Relaxed structures: Al0.75Ga0.25As0.875Sb0.125/In0.125Ga0.875As0.625Sb0.375 on InP(001)

Each layer is strained to the substrate's lattice, and an alloy is one quasirandom cell.

Bulk Al0.75Ga0.25As0.875Sb0.125, strained in its (001) plane (12 Al, 14 As, 4 Ga and 2 Sb atoms), relaxed in r2SCAN+rVV10:
32
Lattice="8.3226 0 0 0 8.3226 0 0 0 11.1293" pbc="T T T"
Al 0.095 4.145 0.587
Al 4.056 4.161 0.616
Al 0.011 0.018 0.659
Ga 4.153 -0.001 0.687
As 2.062 0.017 2.062
As 6.264 0.026 2.051
As 2.059 4.14 2.068
Sb 6.252 4.149 2.062
Al 1.981 6.245 3.397
Al 2.074 2.07 3.483
Al 6.356 6.351 3.477
Al 6.246 1.985 3.562
As 0.018 2.063 4.901
As 4.144 2.058 4.896
As 0.026 6.26 4.911
Sb 4.15 6.256 4.886
Al 0.014 0.007 6.292
Ga 4.163 4.075 6.333
Al 8.322 4.154 6.27
Ga 4.145 0.08 6.363
As 2.063 0.02 7.681
As 6.256 0.015 7.687
As 2.068 4.144 7.678
As 6.255 4.144 7.684
Al 2.07 2.065 9.044
Al 6.238 6.242 9.04
Ga 2.083 6.261 9.018
Al 6.252 2.079 9.063
As 0.015 2.064 10.397
As 4.145 2.067 10.404
As 0.014 6.257 10.404
As 4.144 6.254 10.406

A superlattice of the two layers (19 Al, 37 As, 27 Ga, 2 In and 11 Sb atoms), relaxed in r2SCAN:
96
Lattice="8.3226 0 0 0 8.3226 0 0 0 34.3161" pbc="T T T"
Al 0.103 4.132 0.5
Al 0.017 0.036 0.575
Al 4.036 4.058 0.62
Ga 4.149 0.076 0.674
As 2.043 0.036 2.03
As 6.283 0.05 2.009
As 2.028 4.121 2.045
Sb 6.27 4.131 2.012
Al 1.975 6.249 3.358
Al 6.36 6.353 3.421
Al 6.266 1.989 3.547
Al 2.05 2.067 3.479
Sb 4.153 6.256 4.844
As 0.014 2.063 4.913
As 4.146 2.059 4.869
As 0.02 6.26 4.88
Ga 4.145 0.075 6.34
Ga 4.162 4.079 6.313
Al 8.32 4.162 6.266
Al 0.011 8.321 6.287
As 2.065 0.015 7.674
As 6.252 0.011 7.681
As 2.069 4.147 7.673
As 6.252 4.148 7.68
Al 2.071 2.064 9.045
Al 6.237 6.243 9.044
Ga 2.083 6.261 9.027
Al 6.251 2.078 9.061
As 0.013 2.061 10.408
As 4.146 2.067 10.415
As 0.01 6.257 10.418
As 4.147 6.254 10.416
Al 0.09 4.143 11.734
Al 0.007 0.017 11.814
Al 4.059 4.163 11.759
Ga 4.154 8.319 11.835
As 2.064 0.012 13.217
As 6.26 0.02 13.22
As 2.061 4.143 13.208
Sb 6.249 4.153 13.223
Al 2.084 2.077 14.627
Al 1.981 6.238 14.558
Al 6.229 1.988 14.725
Al 6.354 6.348 14.662
As 0.024 2.068 16.025
As 4.129 2.068 16.075
Sb 4.137 6.244 16.076
As 0.037 6.251 16.08
Ga 0.037 0.031 17.436
Ga 0.008 4.122 17.448
Ga 4.123 0.084 17.536
Ga 4.151 4.069 17.549
As 6.271 0.03 18.792
As 2.048 0.03 18.891
As 2.047 4.124 18.918
As 6.273 4.122 18.865
Ga 6.31 6.273 20.148
Ga 6.273 2.037 20.246
Ga 1.995 6.265 20.238
Ga 2.051 2.047 20.329
As 4.203 1.989 21.636
As 8.274 6.337 21.629
As 8.284 1.995 21.679
Sb 4.192 6.312 21.69
Ga 8.235 0 23.129
In 8.243 4.177 23.135
Ga 4.267 0.113 23.226
In 4.261 4.033 23.256
Sb 2.058 0.044 24.687
As 6.282 0.038 24.678
Sb 2.049 4.13 24.88
As 6.293 4.136 24.868
Ga 6.25 6.285 26.108
Ga 6.343 2.049 26.213
Ga 2.089 6.3 26.284
Ga 1.958 2.031 26.4
Sb 4.196 2.056 27.779
As 8.265 2.058 27.787
Sb 4.214 6.268 27.778
Sb 8.282 6.269 27.772
Ga 8.296 4.062 29.242
Ga 8.28 0.103 29.276
Ga 4.184 4.159 29.338
Ga 4.199 0.003 29.379
As 2.047 0.03 30.634
As 6.275 0.028 30.744
As 2.05 4.134 30.652
As 6.272 4.133 30.708
Ga 1.97 6.266 31.977
Ga 2.083 2.057 32.065
Ga 6.242 2.087 32.142
Ga 6.358 6.236 32.058
As 0.032 2.068 33.468
As 4.13 2.063 33.505
Sb 4.134 6.249 33.469
As 0.036 6.258 33.509
